Relaxed structures from a DFT study of Pd2N (Pnnm)

They can include metastable forms and reference structures, such as a clean host or a free molecule. Learned potentials proposed many of the starting structures, and made any amorphous part.

A crystal (Pd2N), relaxed in rev-vdW-DF2:
{"group": "Pnnm", "cell": {"a": 4.834, "b": 5.461, "c": 2.888}, "sites": [["N", "2b", 0, 0, 0.5], ["Pd", "4g", 0.2296, 0.3101, 0.5]]}
